Relaxed surfaces of C14Hf18Bi6IN (P31m)

Miller indices refer to the conventional cell with roughly a = 5.7 Å, c = 24.4 Å. A slab's termination, or an adsorbate's site, needn't be the most stable one. Unless it was free, the lattice is the bulk crystal's, which may come from another functional.

A (0001) slab (12 Bi, 28 C, 36 Hf, 2 I and 2 N atoms), relaxed in RPBE with the first 73 atoms held:
80
Lattice="5.7909 0 0 0 10.0301 0 0 0 40.1066" pbc="T T F"
I 5.723 0 6.561
Bi 3.854 0 9.618
Bi 0.969 1.678 9.618
Bi 3.864 3.337 9.618
Bi 0.958 5.015 9.618
Bi 3.864 6.693 9.618
Bi 0.969 8.352 9.618
Hf 0 0 12.199
Hf 2.895 1.672 12.226
Hf 0 3.343 12.226
Hf 2.895 5.015 12.199
Hf 0 6.687 12.226
Hf 2.895 8.358 12.226
C 1.926 0 13.4
C 4.828 1.668 13.4
C 1.932 3.347 13.4
C 4.822 5.015 13.4
C 1.932 6.683 13.4
C 4.828 8.362 13.4
Hf 3.862 0 14.811
Hf 0.965 1.671 14.811
Hf 3.86 3.344 14.811
Hf 0.966 5.015 14.811
Hf 3.86 6.686 14.811
Hf 0.965 8.359 14.811
N 0 0 16.113
C 2.895 1.672 16.111
C 0 3.343 16.111
N 2.895 5.015 16.113
C 0 6.687 16.111
C 2.895 8.358 16.111
Hf 1.94 0 17.478
Hf 4.821 1.68 17.478
Hf 1.925 3.335 17.478
Hf 4.835 5.015 17.478
Hf 1.925 6.695 17.478
Hf 4.821 8.35 17.478
C 3.861 0 18.782
C 0.965 1.671 18.782
C 3.86 3.344 18.782
C 0.966 5.015 18.782
C 3.86 6.686 18.782
C 0.965 8.359 18.782
Hf 0 0 20.137
Hf 2.895 1.672 20.141
Hf 0 3.343 20.141
Hf 2.895 5.015 20.137
Hf 0 6.687 20.141
Hf 2.895 8.358 20.141
C 1.936 0 21.488
C 4.823 1.677 21.488
C 1.928 3.339 21.488
C 4.831 5.015 21.488
C 1.928 6.692 21.488
C 4.823 8.354 21.488
Hf 3.861 0 22.777
Hf 0.965 1.672 22.777
Hf 3.861 3.343 22.777
Hf 0.965 5.015 22.777
Hf 3.861 6.687 22.777
Hf 0.965 8.358 22.777
C 0 0 24.228
C 2.895 1.672 24.228
C 0 3.343 24.228
C 2.895 5.015 24.228
C 0 6.687 24.228
C 2.895 8.358 24.228
Hf 1.929 0 25.391
Hf 4.826 1.67 25.391
Hf 1.931 3.345 25.391
Hf 4.824 5.015 25.391
Hf 1.931 6.686 25.391
Hf 4.826 8.36 25.391
Bi 3.869 0 27.958
Bi 0.969 1.678 27.965
Bi 3.876 3.336 28.019
Bi 0.95 5.015 28.034
Bi 3.876 6.694 28.019
Bi 0.969 8.352 27.965
I 2.897 5.015 31.027

A (0001) slab with O added as an adsorbate (12 Bi, 28 C, 36 Hf, 2 I, 2 N and 1 O atoms), relaxed in RPBE with the first 73 atoms held:
81
Lattice="5.7909 0 0 0 10.0301 0 0 0 40.1066" pbc="T T F"
I 2.87 5.015 6.597
Bi 3.856 0 9.61
Bi 0.968 1.676 9.61
Bi 3.863 3.339 9.61
Bi 0.96 5.015 9.61
Bi 3.863 6.691 9.61
Bi 0.968 8.354 9.61
Hf 1.929 0 12.216
Hf 4.826 1.67 12.216
Hf 1.931 3.345 12.216
Hf 4.824 5.015 12.216
Hf 1.931 6.686 12.216
Hf 4.826 8.36 12.216
C 0 0 13.378
C 2.895 1.672 13.378
C 0 3.343 13.378
C 2.895 5.015 13.378
C 0 6.687 13.378
C 2.895 8.358 13.378
Hf 3.861 0 14.829
Hf 0.965 1.672 14.829
Hf 3.861 3.343 14.829
Hf 0.965 5.015 14.829
Hf 3.861 6.687 14.829
Hf 0.965 8.358 14.829
C 1.936 0 16.119
C 4.823 1.677 16.119
C 1.928 3.339 16.119
C 4.831 5.015 16.119
C 1.928 6.692 16.119
C 4.823 8.354 16.119
Hf 0 0 17.469
Hf 2.895 1.672 17.465
Hf 0 3.343 17.465
Hf 2.895 5.015 17.469
Hf 0 6.687 17.465
Hf 2.895 8.358 17.465
C 3.861 0 18.824
C 0.965 1.671 18.824
C 3.86 3.344 18.824
C 0.966 5.015 18.824
C 3.86 6.686 18.824
C 0.965 8.359 18.824
Hf 1.94 0 20.128
Hf 4.821 1.68 20.128
Hf 1.925 3.335 20.128
Hf 4.835 5.015 20.128
Hf 1.925 6.695 20.128
Hf 4.821 8.35 20.128
N 0 0 21.493
C 2.895 1.672 21.495
C 0 3.343 21.495
N 2.895 5.015 21.493
C 0 6.687 21.495
C 2.895 8.358 21.495
Hf 3.862 0 22.795
Hf 0.965 1.671 22.795
Hf 3.86 3.344 22.795
Hf 0.966 5.015 22.795
Hf 3.86 6.686 22.795
Hf 0.965 8.359 22.795
C 1.926 0 24.206
C 4.828 1.668 24.206
C 1.932 3.347 24.206
C 4.822 5.015 24.206
C 1.932 6.683 24.206
C 4.828 8.362 24.206
Hf 0 0 25.408
Hf 2.895 1.672 25.381
Hf 0 3.343 25.381
Hf 2.895 5.015 25.408
Hf 0 6.687 25.381
Hf 2.895 8.358 25.381
Bi 0.973 1.672 27.943
Bi 3.855 3.339 27.935
Bi 0.967 5.022 27.945
Bi 3.862 0.015 28.038
Bi 3.871 6.672 28.03
Bi 1.02 8.351 28.014
O 4.833 8.37 29.809
I 4.55 8.445 31.803

A (0001) slab with O added as an adsorbate (12 Bi, 28 C, 36 Hf, 2 I, 2 N and 1 O atoms), relaxed in RPBE with the first 73 atoms held:
81
Lattice="5.7909 0 0 0 10.0301 0 0 0 40.1066" pbc="T T F"
I 5.723 0 6.561
Bi 3.854 0 9.618
Bi 0.969 1.678 9.618
Bi 3.864 3.337 9.618
Bi 0.958 5.015 9.618
Bi 3.864 6.693 9.618
Bi 0.969 8.352 9.618
Hf 0 0 12.199
Hf 2.895 1.672 12.226
Hf 0 3.343 12.226
Hf 2.895 5.015 12.199
Hf 0 6.687 12.226
Hf 2.895 8.358 12.226
C 1.926 0 13.4
C 4.828 1.668 13.4
C 1.932 3.347 13.4
C 4.822 5.015 13.4
C 1.932 6.683 13.4
C 4.828 8.362 13.4
Hf 3.862 0 14.811
Hf 0.965 1.671 14.811
Hf 3.86 3.344 14.811
Hf 0.966 5.015 14.811
Hf 3.86 6.686 14.811
Hf 0.965 8.359 14.811
N 0 0 16.113
C 2.895 1.672 16.111
C 0 3.343 16.111
N 2.895 5.015 16.113
C 0 6.687 16.111
C 2.895 8.358 16.111
Hf 1.94 0 17.478
Hf 4.821 1.68 17.478
Hf 1.925 3.335 17.478
Hf 4.835 5.015 17.478
Hf 1.925 6.695 17.478
Hf 4.821 8.35 17.478
C 3.861 0 18.782
C 0.965 1.671 18.782
C 3.86 3.344 18.782
C 0.966 5.015 18.782
C 3.86 6.686 18.782
C 0.965 8.359 18.782
Hf 0 0 20.137
Hf 2.895 1.672 20.141
Hf 0 3.343 20.141
Hf 2.895 5.015 20.137
Hf 0 6.687 20.141
Hf 2.895 8.358 20.141
C 1.936 0 21.488
C 4.823 1.677 21.488
C 1.928 3.339 21.488
C 4.831 5.015 21.488
C 1.928 6.692 21.488
C 4.823 8.354 21.488
Hf 3.861 0 22.777
Hf 0.965 1.672 22.777
Hf 3.861 3.343 22.777
Hf 0.965 5.015 22.777
Hf 3.861 6.687 22.777
Hf 0.965 8.358 22.777
C 0 0 24.228
C 2.895 1.672 24.228
C 0 3.343 24.228
C 2.895 5.015 24.228
C 0 6.687 24.228
C 2.895 8.358 24.228
Hf 1.929 0 25.391
Hf 4.826 1.67 25.391
Hf 1.931 3.345 25.391
Hf 4.824 5.015 25.391
Hf 1.931 6.686 25.391
Hf 4.826 8.36 25.391
Bi 0.956 1.672 27.951
Bi 3.851 3.351 27.958
Bi 0.95 4.995 28.03
Bi 3.888 6.687 28.035
Bi 0.951 8.379 28.028
Bi 3.85 10.022 27.959
O 1.929 6.685 29.88
I 1.916 6.692 31.881

A (0001) slab with O added as an adsorbate (12 Bi, 28 C, 36 Hf, 2 I, 2 N and 1 O atoms), relaxed in RPBE with the first 73 atoms held:
81
Lattice="5.7909 0 0 0 10.0301 0 0 0 40.1066" pbc="T T F"
I 2.87 5.015 6.597
Bi 3.856 0 9.61
Bi 0.968 1.676 9.61
Bi 3.863 3.339 9.61
Bi 0.96 5.015 9.61
Bi 3.863 6.691 9.61
Bi 0.968 8.354 9.61
Hf 1.929 0 12.216
Hf 4.826 1.67 12.216
Hf 1.931 3.345 12.216
Hf 4.824 5.015 12.216
Hf 1.931 6.686 12.216
Hf 4.826 8.36 12.216
C 0 0 13.378
C 2.895 1.672 13.378
C 0 3.343 13.378
C 2.895 5.015 13.378
C 0 6.687 13.378
C 2.895 8.358 13.378
Hf 3.861 0 14.829
Hf 0.965 1.672 14.829
Hf 3.861 3.343 14.829
Hf 0.965 5.015 14.829
Hf 3.861 6.687 14.829
Hf 0.965 8.358 14.829
C 1.936 0 16.119
C 4.823 1.677 16.119
C 1.928 3.339 16.119
C 4.831 5.015 16.119
C 1.928 6.692 16.119
C 4.823 8.354 16.119
Hf 0 0 17.469
Hf 2.895 1.672 17.465
Hf 0 3.343 17.465
Hf 2.895 5.015 17.469
Hf 0 6.687 17.465
Hf 2.895 8.358 17.465
C 3.861 0 18.824
C 0.965 1.671 18.824
C 3.86 3.344 18.824
C 0.966 5.015 18.824
C 3.86 6.686 18.824
C 0.965 8.359 18.824
Hf 1.94 0 20.128
Hf 4.821 1.68 20.128
Hf 1.925 3.335 20.128
Hf 4.835 5.015 20.128
Hf 1.925 6.695 20.128
Hf 4.821 8.35 20.128
N 0 0 21.493
C 2.895 1.672 21.495
C 0 3.343 21.495
N 2.895 5.015 21.493
C 0 6.687 21.495
C 2.895 8.358 21.495
Hf 3.862 0 22.795
Hf 0.965 1.671 22.795
Hf 3.86 3.344 22.795
Hf 0.966 5.015 22.795
Hf 3.86 6.686 22.795
Hf 0.965 8.359 22.795
C 1.926 0 24.206
C 4.828 1.668 24.206
C 1.932 3.347 24.206
C 4.822 5.015 24.206
C 1.932 6.683 24.206
C 4.828 8.362 24.206
Hf 0 0 25.408
Hf 2.895 1.672 25.381
Hf 0 3.343 25.381
Hf 2.895 5.015 25.408
Hf 0 6.687 25.381
Hf 2.895 8.358 25.381
O 3.846 0.001 26.409
Bi 0.979 1.636 28.013
Bi 3.902 3.305 27.983
Bi 0.997 5.017 27.991
Bi 3.899 6.726 27.98
Bi 0.979 8.396 28.014
Bi 3.981 0.005 28.981
I 4.227 0.001 31.875

A (0001) slab (12 Bi, 28 C, 36 Hf, 2 I and 2 N atoms), relaxed in RPBE with the first 73 atoms held:
80
Lattice="5.7909 0 0 0 10.0301 0 0 0 40.1066" pbc="T T F"
I 2.87 5.015 6.597
Bi 3.856 0 9.61
Bi 0.968 1.676 9.61
Bi 3.863 3.339 9.61
Bi 0.96 5.015 9.61
Bi 3.863 6.691 9.61
Bi 0.968 8.354 9.61
Hf 1.929 0 12.216
Hf 4.826 1.67 12.216
Hf 1.931 3.345 12.216
Hf 4.824 5.015 12.216
Hf 1.931 6.686 12.216
Hf 4.826 8.36 12.216
C 0 0 13.378
C 2.895 1.672 13.378
C 0 3.343 13.378
C 2.895 5.015 13.378
C 0 6.687 13.378
C 2.895 8.358 13.378
Hf 3.861 0 14.829
Hf 0.965 1.672 14.829
Hf 3.861 3.343 14.829
Hf 0.965 5.015 14.829
Hf 3.861 6.687 14.829
Hf 0.965 8.358 14.829
C 1.936 0 16.119
C 4.823 1.677 16.119
C 1.928 3.339 16.119
C 4.831 5.015 16.119
C 1.928 6.692 16.119
C 4.823 8.354 16.119
Hf 0 0 17.469
Hf 2.895 1.672 17.465
Hf 0 3.343 17.465
Hf 2.895 5.015 17.469
Hf 0 6.687 17.465
Hf 2.895 8.358 17.465
C 3.861 0 18.824
C 0.965 1.671 18.824
C 3.86 3.344 18.824
C 0.966 5.015 18.824
C 3.86 6.686 18.824
C 0.965 8.359 18.824
Hf 1.94 0 20.128
Hf 4.821 1.68 20.128
Hf 1.925 3.335 20.128
Hf 4.835 5.015 20.128
Hf 1.925 6.695 20.128
Hf 4.821 8.35 20.128
N 0 0 21.493
C 2.895 1.672 21.495
C 0 3.343 21.495
N 2.895 5.015 21.493
C 0 6.687 21.495
C 2.895 8.358 21.495
Hf 3.862 0 22.795
Hf 0.965 1.671 22.795
Hf 3.86 3.344 22.795
Hf 0.966 5.015 22.795
Hf 3.86 6.686 22.795
Hf 0.965 8.359 22.795
C 1.926 0 24.206
C 4.828 1.668 24.206
C 1.932 3.347 24.206
C 4.822 5.015 24.206
C 1.932 6.683 24.206
C 4.828 8.362 24.206
Hf 0 0 25.408
Hf 2.895 1.672 25.381
Hf 0 3.343 25.381
Hf 2.895 5.015 25.408
Hf 0 6.687 25.381
Hf 2.895 8.358 25.381
Bi 3.852 0 28.048
Bi 0.977 1.675 28.002
Bi 3.867 3.331 27.957
Bi 0.968 5.015 27.951
Bi 3.867 6.699 27.957
Bi 0.976 8.357 27.998
I 5.608 0.03 31.068
